Relaxed structures: In0.125Al0.75Ga0.125N/AlN on Al0.25Ga0.75N(0001)

Each layer is strained to the substrate's lattice, and an alloy is one quasirandom cell.

Bulk In0.125Al0.75Ga0.125N, strained in its (0001) plane (12 Al, 2 Ga, 2 In and 16 N atoms), relaxed in r2SCAN+rVV10:
32
Lattice="6.324 0 0 -3.162 5.4767 0 0 0 10.2058" pbc="T T T"
N 4.635 0.83 0.528
N 1.684 0.831 0.589
N 3.161 3.679 0.611
N -0.002 3.795 0.574
Al -1.588 4.572 1.216
Al 1.585 4.58 1.202
In -0.011 1.816 1.257
Ga 3.168 1.821 1.273
N -1.704 4.643 3.118
N 1.707 4.649 3.107
N 3.165 1.824 3.277
N 0 1.687 3.369
Al 3.161 3.676 3.801
Al 1.585 0.891 3.87
Al 4.742 0.891 3.872
In 0.005 3.698 3.874
N 3.16 3.658 5.731
N 1.589 0.892 5.789
N 4.736 0.888 5.785
N 0.003 3.649 5.99
Al 3.165 1.83 6.347
Al -0.002 1.798 6.404
Al -1.602 4.557 6.414
Al 1.603 4.56 6.422
N 3.198 1.862 8.243
N -0.035 1.834 8.311
N -1.603 4.521 8.291
N 1.602 4.561 8.308
Ga 1.605 0.909 8.872
Al 4.721 0.906 8.866
Al 3.161 3.646 8.908
Al -0.001 3.671 8.868

A superlattice of the two layers (41 Al, 3 Ga, 4 In and 48 N atoms), relaxed in r2SCAN:
96
Lattice="6.324 0 0 -3.162 5.4767 0 0 0 30.048" pbc="T T T"
N 1.686 0.831 0.577
N 4.64 0.832 0.577
N 0.001 3.8 0.643
N 3.163 3.688 0.651
Al -1.589 4.586 1.241
Al 1.591 4.585 1.239
In 0.001 1.811 1.277
Ga 3.163 1.823 1.283
N -1.707 4.655 3.142
N 1.71 4.655 3.139
N 3.163 1.829 3.296
N 0.001 1.692 3.393
Al 3.162 3.68 3.811
Al 1.585 0.9 3.885
Al 4.741 0.899 3.881
In 0.002 3.704 3.875
N 3.161 3.662 5.74
N 1.589 0.897 5.801
N 4.736 0.894 5.794
N 0.003 3.654 5.996
Al 3.165 1.835 6.343
Al -0.003 1.804 6.397
Al -1.601 4.561 6.409
Al 1.603 4.564 6.414
N 3.198 1.865 8.238
N -0.036 1.837 8.306
N -1.604 4.524 8.286
N 1.601 4.564 8.3
Al 4.72 0.908 8.845
Al -0.001 3.674 8.846
Ga 1.604 0.912 8.85
Al 3.16 3.649 8.887
N 4.632 0.83 10.713
N 1.683 0.832 10.776
N 3.16 3.681 10.795
N -0.003 3.797 10.761
In -0.014 1.817 11.424
Ga 3.167 1.824 11.444
Al -1.591 4.572 11.387
Al 1.585 4.58 11.374
N -1.708 4.642 13.289
N 1.708 4.647 13.28
N 3.164 1.824 13.447
N -0.002 1.687 13.54
Al 1.585 0.891 14.023
Al 4.738 0.891 14.028
In 0.002 3.698 14.025
Al 3.16 3.673 13.963
N 1.591 0.886 15.933
N 4.731 0.886 15.936
N 3.16 3.652 15.898
N 0 3.645 16.146
Al 0 1.788 16.528
Al 3.161 1.819 16.498
Al -1.601 4.56 16.558
Al 1.599 4.559 16.561
N 0 1.799 18.422
N 3.162 1.823 18.402
N -1.599 4.562 18.44
N 1.598 4.561 18.442
Al 1.582 0.908 18.989
Al 4.742 0.908 18.989
Al 0 3.64 18.956
Al 3.162 3.641 19.002
N 1.585 0.911 20.876
N 4.74 0.911 20.876
N 0 3.645 20.858
N 3.162 3.642 20.886
Al 0 1.824 21.43
Al 3.162 1.82 21.444
Al -1.576 4.559 21.429
Al 1.577 4.559 21.429
N 0 1.825 23.32
N 3.162 1.822 23.331
N -1.578 4.564 23.32
N 1.579 4.564 23.32
Al 1.579 0.912 23.885
Al 4.746 0.912 23.884
Al 0.001 3.649 23.881
Al 3.162 3.653 23.874
N 1.578 0.915 25.776
N 4.747 0.916 25.776
N 0.001 3.651 25.77
N 3.163 3.656 25.759
Al 0.001 1.832 26.345
Al 3.163 1.835 26.318
Al -1.583 4.562 26.325
Al 1.584 4.562 26.325
N 0.001 1.837 28.249
N 3.163 1.843 28.2
N -1.585 4.562 28.21
N 1.587 4.562 28.21
Al 1.603 0.91 28.758
Al 4.722 0.91 28.759
Al 0.001 3.681 28.793
Al 3.163 3.655 28.788

A superlattice of the two layers (43 Al, 2 Ga, 3 In and 48 N atoms), relaxed in r2SCAN:
96
Lattice="6.324 0 0 -3.162 5.4767 0 0 0 30.048" pbc="T T T"
N 0.002 1.682 0.642
N -1.705 4.643 0.641
N 1.708 4.643 0.638
N 3.163 1.828 0.719
Al 1.57 0.911 1.293
Al 4.756 0.91 1.29
In 0.003 3.655 1.306
Al 3.163 3.67 1.283
N 1.576 0.919 3.226
N 4.751 0.917 3.219
N 3.162 3.665 3.203
N 0.003 3.659 3.433
Al 3.166 1.84 3.784
Al -1.601 4.575 3.845
Al -0.002 1.817 3.863
Al 1.604 4.578 3.85
N 3.199 1.868 5.689
N -1.601 4.536 5.732
N 1.6 4.575 5.748
N -0.035 1.846 5.77
Ga 1.606 0.919 6.315
Al 4.72 0.915 6.308
Al 0 3.685 6.305
Al 3.161 3.658 6.337
N 1.684 0.838 8.245
N 4.635 0.837 8.183
N -0.002 3.805 8.228
N 3.16 3.688 8.258
Al 1.586 4.586 8.849
In -0.012 1.826 8.9
Ga 3.168 1.831 8.916
Al -1.59 4.578 8.861
N -1.707 4.643 10.771
N 1.707 4.649 10.763
N 3.164 1.827 10.93
N -0.002 1.689 11.023
Al 1.585 0.892 11.511
Al 4.739 0.893 11.517
In 0.002 3.7 11.519
Al 3.161 3.675 11.453
N 1.591 0.886 13.432
N 4.732 0.885 13.435
N 3.16 3.652 13.397
N 0 3.645 13.646
Al 0 1.788 14.034
Al 3.161 1.818 14.003
Al -1.601 4.559 14.064
Al 1.599 4.559 14.067
N 0 1.797 15.936
N 3.161 1.82 15.915
N -1.598 4.559 15.953
N 1.597 4.559 15.955
Al 1.582 0.905 16.509
Al 4.741 0.905 16.509
Al -0.001 3.637 16.477
Al 3.162 3.637 16.522
N 1.584 0.907 18.404
N 4.739 0.907 18.404
N 0 3.641 18.387
N 3.162 3.638 18.412
Al 0 1.82 18.964
Al 3.162 1.816 18.978
Al -1.578 4.554 18.963
Al 1.577 4.554 18.963
N 0 1.82 20.862
N 3.162 1.819 20.872
N -1.579 4.558 20.861
N 1.58 4.558 20.861
Al 1.58 0.905 21.43
Al 4.745 0.905 21.43
Al 0 3.645 21.429
Al 3.162 3.647 21.428
N 1.579 0.908 23.327
N 4.746 0.908 23.327
N 0.001 3.647 23.325
N 3.162 3.65 23.325
Al 0.001 1.823 23.894
Al 3.163 1.822 23.883
Al -1.579 4.559 23.893
Al 1.58 4.559 23.893
N 0.001 1.827 25.792
N 3.163 1.824 25.774
N -1.578 4.561 25.792
N 1.579 4.561 25.792
Al 1.587 0.915 26.346
Al 4.739 0.915 26.346
Al 3.163 3.644 26.347
Al 0.001 3.649 26.37
N 1.592 0.919 28.238
N 4.735 0.92 28.238
N 3.163 3.641 28.239
N 0.001 3.652 28.282
Al 0.001 1.803 28.808
Al 3.163 1.826 28.836
Al -1.6 4.578 28.808
Al 1.603 4.578 28.806
